Relaxed surfaces of SrAg9Zn2 (I41/amd)

Miller indices refer to the conventional cell with roughly a = 11.1 Å, c = 7.1 Å. A slab's termination, or an adsorbate's site, needn't be the most stable one. Unless it was free, the lattice is the bulk crystal's, which may come from another functional.

A (111) slab (72 Ag, 8 Sr and 16 Zn atoms), relaxed in PBEsol with the first 38 atoms held:
96
Lattice="13.2058 0 0 -3.8664 12.6272 0 0 0 26.0708" pbc="T T F"
Ag 9.019 0.655 11.053
Ag 3.572 5.467 11.132
Sr 0.483 6.968 11.053
Ag 6.176 4.47 11.161
Ag 2.527 12.053 11.635
Zn 11.838 1.012 11.714
Ag -0.427 3.541 11.664
Zn 9.904 7.326 11.714
Ag 4.076 2.599 11.794
Ag 7.03 11.11 11.764
Ag 3.031 9.184 12.296
Ag 0.427 10.181 12.267
Ag 1.45 1.369 12.375
Sr 6.12 7.683 12.375
Ag 10.175 2.971 12.482
Ag 8.459 5.169 12.453
Ag 1.856 4.24 12.956
Ag 9.13 9.557 12.985
Zn -1.933 11.197 13.035
Zn 4.67 11.197 13.035
Ag 4.076 0.211 13.086
Ag 11.349 5.527 13.115
Ag 4.747 4.598 13.618
Ag 3.031 6.796 13.589
Sr 7.086 2.084 13.696
Ag -1.45 8.398 13.696
Ag 10.175 0.583 13.774
Ag 8.912 12.214 13.804
Ag 9.13 7.169 14.277
Ag 2.31 11.284 14.306
Zn 3.301 2.442 14.357
Ag 0.427 6.227 14.407
Zn 1.368 8.755 14.357
Ag 6.812 10.342 14.436
Ag 9.634 4.3 14.939
Ag 7.03 5.297 14.91
Sr -0.483 2.799 15.017
Ag 4.186 9.113 15.017
Ag 1.952 2.777 7.897
Zn 8.514 8.428 7.889
Ag -0.072 6.711 7.989
Ag 8.511 1.69 8.453
Ag 6.936 4.016 8.452
Ag 2.337 5.523 8.647
Ag -2.978 10.348 8.563
Sr 7.165 11.849 8.618
Ag -0.39 9.297 8.72
Ag -0.236 4.196 8.933
Ag 4.299 3.457 9.119
Zn 5.238 5.971 9.053
Ag 10.684 7.518 9.062
Ag 6.167 8.41 9.054
Zn 3.355 12.189 9.111
Ag 0.27 1.444 9.601
Ag 10.877 2.425 9.645
Sr -0.445 12.594 9.733
Ag 8.055 6.306 9.755
Ag 3.558 7.86 9.804
Ag 1.932 10.074 9.777
Ag 6.286 1.79 10.206
Zn 1.922 3.408 10.412
Zn 8.539 3.446 10.43
Ag 10.67 5.116 10.385
Ag 8.439 9.148 10.367
Ag 4.736 10.363 10.399
Ag -3.554 11.711 10.938
Ag -1.889 9.469 11.027
Ag 1.878 0.281 15.056
Ag -0.295 10.684 15.051
Zn 4.632 6.271 15.657
Zn -1.929 6.4 15.657
Ag 4.616 11.999 15.66
Ag 4.704 0.572 15.803
Ag 2.461 4.586 15.791
Ag 6.915 7.96 15.859
Ag 9.593 1.901 16.237
Ag 5.164 3.448 16.239
Sr 9.755 9.795 16.303
Ag 7.437 12.319 16.329
Ag 2.33 7.346 16.405
Ag -0.285 8.418 16.503
Ag 6.989 1.35 16.892
Ag 8.9 6.273 16.945
Ag 2.746 2.093 17.005
Zn 7.91 3.78 16.975
Zn 6.012 10.192 16.962
Ag 0.207 5.735 17.164
Ag 0.496 0.473 17.43
Ag 10.952 4.275 17.44
Sr 2.22 10.513 17.419
Ag -0.948 11.777 17.452
Ag 6.259 5.744 17.623
Ag 4.697 8.067 17.605
Zn 11.537 1.763 17.922
Ag 0.463 3.221 17.989
Ag -2.015 7.081 18.164
